Relaxed surfaces of MgV3O8 (P21/c)

Miller indices refer to the conventional cell with roughly a = 7.8 Å, b = 8.7 Å, c = 10.6 Å, beta = 119.9°. A slab's termination, or an adsorbate's site, needn't be the most stable one. Unless it was free, the lattice is the bulk crystal's, which may come from another functional.

A (100) slab with O2H added as an adsorbate (1 H, 8 Mg, 66 O and 24 V atoms, net moment 7 μB), relaxed in r2SCAN+U with the first 28 atoms held:
99
Lattice="8.5465 0 0 0 10.3536 0 0 0 26.5771" pbc="T T F"
O 2.997 1.885 6.077
O 1.272 7.062 6.079
O 8.48 4.515 6.41
O 5.696 4.602 6.443
O 4.336 9.692 6.412
O 7.118 9.779 6.443
O 5.733 1.914 6.526
O 2.957 4.708 6.497
O 7.082 7.091 6.52
O 1.311 9.886 6.497
O 8.494 1.955 6.717
O 4.32 7.132 6.715
V 4.267 1.091 6.767
Mg 1.598 3.235 6.776
V 0 6.268 6.765
Mg 2.671 8.413 6.776
V 8.475 0.219 7.043
V 7.018 3.29 7.017
V 4.34 5.396 7.043
V 5.797 8.466 7.017
O 3.911 1.148 8.474
O 0.349 6.324 8.473
O 6.97 3.438 8.622
O 5.848 8.611 8.621
O 1.673 3.337 8.838
O 4.341 5.131 8.816
O 2.598 8.516 8.837
O 8.473 10.304 8.816
V 4.178 1.118 10.212
V 0.089 6.286 10.214
V 0.025 0.259 10.515
O 5.597 1.879 10.518
V 1.543 3.315 10.462
V 4.236 5.412 10.528
O 7.217 7.041 10.533
V 2.732 8.482 10.464
O 0.055 1.993 10.724
Mg 6.966 3.329 10.739
O 0.053 4.602 10.718
O 4.218 7.148 10.729
Mg 5.847 8.494 10.71
O 4.219 9.784 10.692
O 1.39 7.139 10.849
O 2.878 1.974 10.857
O 1.437 9.861 11.13
O 2.823 4.678 11.156
O 7.244 9.912 11.248
O 5.557 4.723 11.282
O 2.941 8.355 12.748
O 1.302 3.197 12.884
O 5.711 8.418 12.875
O 7.101 3.242 12.961
O 5.664 0.779 13.148
O 7.136 5.958 13.243
O 8.48 8.483 13.349
Mg 1.558 9.765 13.314
O 8.488 0.769 13.351
O 4.312 5.944 13.445
O 2.935 0.848 13.475
O 4.304 3.311 13.476
Mg 2.693 4.598 13.518
V 4.283 7.695 13.497
V 8.513 2.495 13.583
O 1.311 6.047 13.589
V 6.992 9.792 13.566
V 5.804 4.609 13.664
V 4.353 1.584 13.832
V 8.436 6.811 13.873
O 4.17 8.174 15.146
O 6.856 9.767 15.192
O 0.07 2.772 15.309
O 5.989 4.568 15.276
O 1.49 9.68 15.424
O 4.62 1.339 15.547
O 8.157 6.797 15.625
O 2.575 4.528 15.661
V 4.158 7.756 16.894
O 4.177 6.046 17.015
V 1.465 9.8 17.03
V 0.016 2.515 17.061
V 4.227 1.571 17.231
V 2.612 4.636 17.306
V 8.461 6.857 17.328
Mg 6.866 9.873 17.262
O 8.517 0.798 17.37
O 4.151 3.306 17.39
Mg 5.744 4.689 17.374
O 2.726 0.808 17.529
O 5.538 8.397 17.521
O 2.76 8.463 17.545
O 7.194 3.222 17.583
O 1.38 5.982 17.613
O 1.389 3.33 17.726
O 8.534 8.59 17.679
O 5.501 0.854 18.001
O 7.194 6.071 18.009
O 3.297 4.937 19.095
O 4.705 4.859 19.33
H 4.849 5.648 19.87

A (100) slab with O2H added as an adsorbate (1 H, 8 Mg, 66 O and 24 V atoms, net moment 9 μB), relaxed in r2SCAN+U with the first 28 atoms held:
99
Lattice="8.5465 0 0 0 10.3536 0 0 0 26.5771" pbc="T T F"
O 2.997 1.885 6.077
O 1.272 7.062 6.079
O 8.48 4.515 6.41
O 5.696 4.602 6.443
O 4.336 9.692 6.412
O 7.118 9.779 6.443
O 5.733 1.914 6.526
O 2.957 4.708 6.497
O 7.082 7.091 6.52
O 1.311 9.886 6.497
O 8.494 1.955 6.717
O 4.32 7.132 6.715
V 4.267 1.091 6.767
Mg 1.598 3.235 6.776
V 0 6.268 6.765
Mg 2.671 8.413 6.776
V 8.475 0.219 7.043
V 7.018 3.29 7.017
V 4.34 5.396 7.043
V 5.797 8.466 7.017
O 3.911 1.148 8.474
O 0.349 6.324 8.473
O 6.97 3.438 8.622
O 5.848 8.611 8.621
O 1.673 3.337 8.838
O 4.341 5.131 8.816
O 2.598 8.516 8.837
O 8.473 10.304 8.816
V 4.176 1.115 10.214
V 0.091 6.292 10.214
V 0.026 0.252 10.518
O 5.594 1.876 10.523
V 1.541 3.312 10.463
V 4.239 5.424 10.522
O 7.222 7.054 10.525
V 2.731 8.484 10.462
O 0.052 1.985 10.714
Mg 6.968 3.323 10.724
O 0.051 4.606 10.706
O 4.219 7.158 10.717
Mg 5.846 8.499 10.726
O 4.216 9.782 10.704
O 2.875 1.968 10.856
O 1.395 7.138 10.86
O 2.825 4.684 11.148
O 1.441 9.857 11.14
O 5.57 4.731 11.257
O 7.241 9.916 11.252
O 1.306 3.196 12.817
O 2.963 8.361 12.807
O 7.107 3.237 12.927
O 5.712 8.419 12.922
O 5.665 0.782 13.19
O 7.151 5.949 13.176
O 8.487 8.499 13.343
Mg 1.576 9.775 13.34
O 8.501 0.771 13.357
O 4.323 3.32 13.37
Mg 2.688 4.602 13.411
O 4.317 5.941 13.377
V 8.526 2.502 13.549
V 4.294 7.678 13.548
O 2.948 0.871 13.552
V 5.813 4.615 13.595
O 1.31 6.051 13.643
V 7.003 9.798 13.59
V 4.371 1.63 13.851
V 8.421 6.82 13.858
O 5.97 4.583 15.216
O 4.189 8.007 15.244
O 6.871 9.779 15.213
O 0.102 2.813 15.259
O 1.574 9.639 15.445
O 2.701 4.405 15.516
O 4.67 1.579 15.583
O 8.021 6.852 15.57
V 0.058 2.521 17.014
V 4.212 7.713 17.012
V 1.535 9.804 17.047
V 2.767 4.643 17.122
O 0.048 0.796 17.335
V 4.295 1.641 17.288
Mg 5.879 4.684 17.275
O 4.246 5.975 17.304
V 8.494 6.856 17.256
Mg 6.947 9.861 17.276
O 1.429 6.065 17.355
O 2.802 0.853 17.514
O 7.205 3.166 17.549
O 5.61 8.375 17.546
O 4.254 3.378 17.645
O 2.868 8.514 17.638
O 1.372 3.34 17.733
O 0.06 8.597 17.658
O 5.548 0.829 17.99
O 7.291 5.996 17.994
H 1.408 3.741 19.297
O 2.79 4.92 19.415
O 1.858 4.244 20.052

A (100) slab (8 Mg, 64 O and 24 V atoms, net moment 8 μB), relaxed in r2SCAN+U with the first 28 atoms held:
96
Lattice="8.5465 0 0 0 10.3536 0 0 0 26.5771" pbc="T T F"
O 2.997 1.885 6.077
O 1.272 7.062 6.079
O 8.48 4.515 6.41
O 5.696 4.602 6.443
O 4.336 9.692 6.412
O 7.118 9.779 6.443
O 5.733 1.914 6.526
O 2.957 4.708 6.497
O 7.082 7.091 6.52
O 1.311 9.886 6.497
O 8.494 1.955 6.717
O 4.32 7.132 6.715
V 4.267 1.091 6.767
Mg 1.598 3.235 6.776
V 0 6.268 6.765
Mg 2.671 8.413 6.776
V 8.475 0.219 7.043
V 7.018 3.29 7.017
V 4.34 5.396 7.043
V 5.797 8.466 7.017
O 3.911 1.148 8.474
O 0.349 6.324 8.473
O 6.97 3.438 8.622
O 5.848 8.611 8.621
O 1.673 3.337 8.838
O 4.341 5.131 8.816
O 2.598 8.516 8.837
O 8.473 10.304 8.816
V 4.173 1.115 10.214
V 0.094 6.291 10.215
V 0.025 0.249 10.52
O 5.588 1.879 10.531
V 1.537 3.308 10.462
V 4.243 5.426 10.52
O 7.228 7.055 10.535
V 2.732 8.485 10.461
O 0.048 1.983 10.714
Mg 6.968 3.322 10.729
O 0.052 4.605 10.708
O 4.221 7.16 10.714
Mg 5.847 8.499 10.729
O 4.217 9.783 10.707
O 2.868 1.961 10.855
O 1.402 7.137 10.851
O 2.829 4.676 11.145
O 1.439 9.853 11.144
O 5.575 4.738 11.251
O 7.24 9.914 11.252
O 1.302 3.185 12.821
O 2.965 8.361 12.82
O 7.103 3.246 12.932
O 5.711 8.423 12.932
O 5.674 0.783 13.217
O 7.14 5.961 13.218
Mg 2.694 4.6 13.346
Mg 1.574 9.776 13.345
O 8.494 0.763 13.36
O 4.325 3.317 13.364
O 4.32 5.939 13.36
O 8.489 8.494 13.365
O 2.954 0.867 13.547
O 1.314 6.045 13.547
V 8.518 2.497 13.555
V 5.81 4.614 13.611
V 4.296 7.674 13.555
V 7.004 9.792 13.611
V 4.369 1.631 13.859
V 8.445 6.809 13.859
O 5.944 4.586 15.234
O 6.869 9.762 15.235
O 0.076 2.795 15.259
O 4.191 7.971 15.259
O 2.697 4.476 15.452
O 1.572 9.654 15.453
O 4.638 1.603 15.599
O 8.177 6.778 15.599
V 0.068 2.526 17.031
V 4.2 7.702 17.031
V 2.744 4.631 17.056
V 1.524 9.807 17.056
V 4.276 1.654 17.305
Mg 5.871 4.686 17.297
V 8.538 6.83 17.305
Mg 6.944 9.863 17.297
O 0.049 0.79 17.358
O 4.219 5.966 17.356
O 2.809 0.833 17.539
O 1.46 6.009 17.538
O 7.227 3.208 17.573
O 1.42 3.323 17.638
O 5.588 8.385 17.571
O 2.848 8.5 17.637
O 4.206 3.405 17.666
O 0.061 8.582 17.665
O 5.544 0.855 17.995
O 7.271 6.031 17.995

A (100) slab with H added as an adsorbate (1 H, 8 Mg, 64 O and 24 V atoms, net moment 9 μB), relaxed in r2SCAN+U with the first 28 atoms held:
97
Lattice="8.5465 0 0 0 10.3536 0 0 0 26.5771" pbc="T T F"
O 2.997 1.885 6.077
O 1.272 7.062 6.079
O 8.48 4.515 6.41
O 5.696 4.602 6.443
O 4.336 9.692 6.412
O 7.118 9.779 6.443
O 5.733 1.914 6.526
O 2.957 4.708 6.497
O 7.082 7.091 6.52
O 1.311 9.886 6.497
O 8.494 1.955 6.717
O 4.32 7.132 6.715
V 4.267 1.091 6.767
Mg 1.598 3.235 6.776
V 0 6.268 6.765
Mg 2.671 8.413 6.776
V 8.475 0.219 7.043
V 7.018 3.29 7.017
V 4.34 5.396 7.043
V 5.797 8.466 7.017
O 3.911 1.148 8.474
O 0.349 6.324 8.473
O 6.97 3.438 8.622
O 5.848 8.611 8.621
O 1.673 3.337 8.838
O 4.341 5.131 8.816
O 2.598 8.516 8.837
O 8.473 10.304 8.816
V 4.174 1.116 10.214
V 0.094 6.29 10.213
V 0.025 0.252 10.518
O 5.589 1.879 10.53
V 1.537 3.308 10.461
V 4.243 5.425 10.521
O 7.228 7.055 10.537
V 2.734 8.484 10.465
O 0.048 1.986 10.715
Mg 6.968 3.322 10.725
O 0.053 4.605 10.71
O 4.224 7.158 10.712
Mg 5.848 8.5 10.732
O 4.219 9.785 10.702
O 1.401 7.136 10.85
O 2.868 1.963 10.857
O 2.827 4.677 11.143
O 1.438 9.855 11.138
O 5.574 4.732 11.253
O 7.24 9.918 11.254
O 1.3 3.184 12.826
O 2.957 8.367 12.8
O 7.1 3.241 12.927
O 5.718 8.432 12.919
O 5.668 0.786 13.209
O 7.126 5.961 13.211
Mg 2.691 4.606 13.337
Mg 1.576 9.763 13.334
O 8.496 0.761 13.356
O 4.312 3.311 13.368
O 4.312 5.928 13.364
O 8.482 8.487 13.359
O 2.945 0.864 13.546
V 8.514 2.493 13.55
O 1.299 6.039 13.531
V 5.793 4.612 13.601
V 4.295 7.679 13.55
V 6.995 9.789 13.597
V 8.433 6.804 13.841
V 4.361 1.625 13.853
O 5.943 4.566 15.225
O 4.216 7.997 15.224
O 6.87 9.767 15.225
O 0.067 2.79 15.262
O 1.57 9.619 15.44
O 2.655 4.49 15.454
O 4.636 1.581 15.597
O 8.169 6.748 15.596
V 0.062 2.523 17.026
V 4.375 7.656 17.034
V 1.5 9.788 17.04
V 2.735 4.627 17.057
V 4.264 1.626 17.296
Mg 5.84 4.624 17.277
O 4.224 5.902 17.344
V 8.482 6.813 17.294
Mg 6.945 9.905 17.28
O 0.059 0.783 17.351
O 2.82 0.755 17.534
O 7.216 3.186 17.576
O 1.399 3.333 17.649
O 1.455 6.061 17.602
O 4.166 3.369 17.653
O 2.755 8.421 17.746
O 5.646 8.463 17.679
O 0.033 8.555 17.654
O 5.55 0.884 18.005
O 7.223 6.003 17.978
H 2.256 7.61 17.994

A (100) slab with H added as an adsorbate (1 H, 8 Mg, 64 O and 24 V atoms, net moment 9 μB), relaxed in r2SCAN+U with the first 28 atoms held:
97
Lattice="8.5465 0 0 0 10.3536 0 0 0 26.5771" pbc="T T F"
O 2.997 1.885 6.077
O 1.272 7.062 6.079
O 8.48 4.515 6.41
O 5.696 4.602 6.443
O 4.336 9.692 6.412
O 7.118 9.779 6.443
O 5.733 1.914 6.526
O 2.957 4.708 6.497
O 7.082 7.091 6.52
O 1.311 9.886 6.497
O 8.494 1.955 6.717
O 4.32 7.132 6.715
V 4.267 1.091 6.767
Mg 1.598 3.235 6.776
V 0 6.268 6.765
Mg 2.671 8.413 6.776
V 8.475 0.219 7.043
V 7.018 3.29 7.017
V 4.34 5.396 7.043
V 5.797 8.466 7.017
O 3.911 1.148 8.474
O 0.349 6.324 8.473
O 6.97 3.438 8.622
O 5.848 8.611 8.621
O 1.673 3.337 8.838
O 4.341 5.131 8.816
O 2.598 8.516 8.837
O 8.473 10.304 8.816
V 4.172 1.116 10.217
V 0.095 6.29 10.215
V 0.027 0.249 10.519
O 5.587 1.88 10.531
V 1.537 3.307 10.461
V 4.242 5.425 10.52
O 7.228 7.054 10.536
V 2.733 8.486 10.461
O 0.047 1.984 10.72
Mg 6.965 3.324 10.725
O 0.053 4.605 10.709
O 4.221 7.16 10.717
Mg 5.849 8.499 10.726
O 4.219 9.782 10.705
O 2.864 1.96 10.856
O 1.403 7.137 10.85
O 2.831 4.672 11.148
O 1.443 9.856 11.142
O 5.575 4.742 11.252
O 7.246 9.91 11.254
O 1.299 3.179 12.826
O 2.966 8.362 12.808
O 7.098 3.244 12.919
O 5.717 8.414 12.921
O 5.685 0.765 13.235
O 7.152 5.961 13.226
Mg 1.589 9.789 13.348
O 8.496 0.761 13.366
O 4.34 3.317 13.399
Mg 2.707 4.582 13.35
O 4.319 5.938 13.364
O 8.509 8.487 13.369
V 8.508 2.494 13.541
O 1.326 6.031 13.542
V 4.297 7.675 13.54
O 2.961 0.87 13.579
V 5.805 4.613 13.618
V 7.005 9.786 13.61
V 4.388 1.619 13.914
V 8.462 6.803 13.859
O 5.952 4.61 15.242
O 4.191 7.991 15.243
O 6.889 9.73 15.236
O 0.032 2.813 15.256
O 2.669 4.46 15.464
O 1.588 9.682 15.466
O 4.675 1.58 15.621
O 8.211 6.765 15.612
V 8.544 2.526 17.003
V 4.197 7.72 17.007
V 2.742 4.62 17.066
V 1.513 9.806 17.069
O 0.023 0.803 17.33
Mg 5.839 4.733 17.29
O 4.184 5.992 17.326
V 8.542 6.816 17.317
Mg 6.96 9.807 17.286
V 4.486 1.693 17.412
O 1.408 3.239 17.645
O 7.163 3.209 17.566
O 1.444 5.973 17.589
O 5.606 8.344 17.554
O 2.87 8.554 17.635
O 2.73 0.884 17.73
O 4.212 3.472 17.695
O 0.079 8.575 17.673
H 2.201 1.691 17.921
O 7.261 6.035 18.002
O 5.65 0.75 18.105

A (100) slab with H added as an adsorbate (1 H, 8 Mg, 64 O and 24 V atoms, net moment 9 μB), relaxed in r2SCAN+U with the first 28 atoms held:
97
Lattice="8.5465 0 0 0 10.3536 0 0 0 26.5771" pbc="T T F"
O 2.997 1.885 6.077
O 1.272 7.062 6.079
O 8.48 4.515 6.41
O 5.696 4.602 6.443
O 4.336 9.692 6.412
O 7.118 9.779 6.443
O 5.733 1.914 6.526
O 2.957 4.708 6.497
O 7.082 7.091 6.52
O 1.311 9.886 6.497
O 8.494 1.955 6.717
O 4.32 7.132 6.715
V 4.267 1.091 6.767
Mg 1.598 3.235 6.776
V 0 6.268 6.765
Mg 2.671 8.413 6.776
V 8.475 0.219 7.043
V 7.018 3.29 7.017
V 4.34 5.396 7.043
V 5.797 8.466 7.017
O 3.911 1.148 8.474
O 0.349 6.324 8.473
O 6.97 3.438 8.622
O 5.848 8.611 8.621
O 1.673 3.337 8.838
O 4.341 5.131 8.816
O 2.598 8.516 8.837
O 8.473 10.304 8.816
V 4.174 1.115 10.214
V 0.093 6.292 10.214
V 0.024 0.249 10.519
O 5.588 1.879 10.531
V 1.536 3.308 10.464
V 4.243 5.428 10.519
O 7.225 7.056 10.531
V 2.731 8.485 10.461
O 0.048 1.982 10.711
Mg 6.969 3.322 10.737
O 0.051 4.607 10.705
O 4.219 7.162 10.713
Mg 5.846 8.499 10.727
O 4.217 9.783 10.707
O 2.87 1.962 10.856
O 1.4 7.139 10.852
O 2.829 4.68 11.14
O 1.44 9.854 11.143
O 5.574 4.739 11.254
O 7.238 9.914 11.253
O 1.303 3.197 12.819
O 2.968 8.363 12.823
O 7.097 3.252 12.924
O 5.712 8.42 12.926
O 5.675 0.786 13.206
O 7.146 5.963 13.198
Mg 2.69 4.599 13.34
Mg 1.572 9.781 13.333
O 8.496 0.758 13.366
O 4.324 3.318 13.36
O 4.32 5.942 13.358
O 8.493 8.496 13.353
O 2.956 0.869 13.545
O 1.323 6.052 13.541
V 8.519 2.5 13.564
V 5.821 4.613 13.59
V 4.299 7.674 13.555
V 7.012 9.793 13.597
V 4.373 1.634 13.842
V 8.449 6.81 13.842
O 5.964 4.582 15.216
O 6.864 9.754 15.221
O 0.058 2.808 15.252
O 4.204 7.972 15.265
O 1.589 9.626 15.444
O 2.692 4.473 15.454
O 4.65 1.594 15.592
O 8.172 6.775 15.582
V 0.234 2.493 17.043
V 4.216 7.709 17.034
V 1.53 9.787 17.046
V 2.759 4.653 17.055
V 4.283 1.662 17.282
Mg 5.897 4.698 17.255
V 0.002 6.825 17.282
Mg 6.963 9.847 17.268
O 0.068 0.74 17.35
O 4.246 5.97 17.358
O 2.816 0.844 17.513
O 1.487 6.039 17.513
O 4.224 3.397 17.638
O 5.598 8.402 17.578
O 7.154 3.163 17.696
O 1.487 3.385 17.749
O 2.868 8.503 17.653
O 0.065 8.564 17.656
O 5.595 0.915 18.004
O 7.297 6.004 17.976
H 6.7 2.422 18.143

A (100) slab with H added as an adsorbate (1 H, 8 Mg, 64 O and 24 V atoms, net moment 9 μB), relaxed in r2SCAN+U with the first 28 atoms held:
97
Lattice="8.5465 0 0 0 10.3536 0 0 0 26.5771" pbc="T T F"
O 2.997 1.885 6.077
O 1.272 7.062 6.079
O 8.48 4.515 6.41
O 5.696 4.602 6.443
O 4.336 9.692 6.412
O 7.118 9.779 6.443
O 5.733 1.914 6.526
O 2.957 4.708 6.497
O 7.082 7.091 6.52
O 1.311 9.886 6.497
O 8.494 1.955 6.717
O 4.32 7.132 6.715
V 4.267 1.091 6.767
Mg 1.598 3.235 6.776
V 0 6.268 6.765
Mg 2.671 8.413 6.776
V 8.475 0.219 7.043
V 7.018 3.29 7.017
V 4.34 5.396 7.043
V 5.797 8.466 7.017
O 3.911 1.148 8.474
O 0.349 6.324 8.473
O 6.97 3.438 8.622
O 5.848 8.611 8.621
O 1.673 3.337 8.838
O 4.341 5.131 8.816
O 2.598 8.516 8.837
O 8.473 10.304 8.816
V 4.172 1.116 10.217
V 0.095 6.289 10.215
V 0.027 0.249 10.52
O 5.587 1.879 10.533
V 1.537 3.306 10.46
V 4.242 5.424 10.52
O 7.228 7.053 10.536
V 2.732 8.486 10.461
O 0.049 1.983 10.719
Mg 6.967 3.322 10.73
O 0.054 4.603 10.71
O 4.22 7.159 10.716
Mg 5.849 8.499 10.726
O 4.218 9.783 10.705
O 1.403 7.138 10.846
O 2.864 1.961 10.857
O 2.83 4.671 11.147
O 1.441 9.856 11.143
O 5.575 4.739 11.252
O 7.244 9.913 11.255
O 1.295 3.177 12.849
O 2.963 8.359 12.811
O 7.098 3.246 12.921
O 5.711 8.42 12.916
O 5.687 0.778 13.24
O 7.138 5.967 13.23
Mg 2.7 4.59 13.342
O 8.495 0.761 13.369
O 4.33 3.316 13.391
O 4.321 5.937 13.362
O 8.504 8.489 13.364
Mg 1.584 9.784 13.357
O 1.316 6.036 13.506
V 4.297 7.674 13.541
O 2.964 0.862 13.565
V 8.502 2.494 13.561
V 5.807 4.612 13.614
V 7.004 9.788 13.601
V 4.38 1.626 13.902
V 8.459 6.805 13.851
O 5.96 4.579 15.237
O 4.192 7.986 15.242
O 6.877 9.726 15.226
O 0.007 2.801 15.276
O 2.663 4.511 15.447
O 1.589 9.684 15.474
O 4.639 1.59 15.627
O 8.242 6.757 15.604
V 0.042 2.514 17.034
V 4.186 7.702 17.009
V 2.732 4.645 17.053
V 1.519 9.784 17.083
V 4.136 1.68 17.338
Mg 5.86 4.679 17.279
O 4.215 5.974 17.331
V 8.533 6.814 17.317
Mg 6.95 9.816 17.26
O 0.036 0.789 17.353
O 1.43 3.274 17.598
O 1.432 5.972 17.619
O 2.804 8.435 17.618
O 5.546 8.418 17.579
O 2.77 0.728 17.73
O 7.211 3.185 17.666
O 4.183 3.454 17.658
O 0.043 8.569 17.675
O 7.236 6.035 17.974
O 5.688 0.861 18.083
H 6.208 1.592 18.454
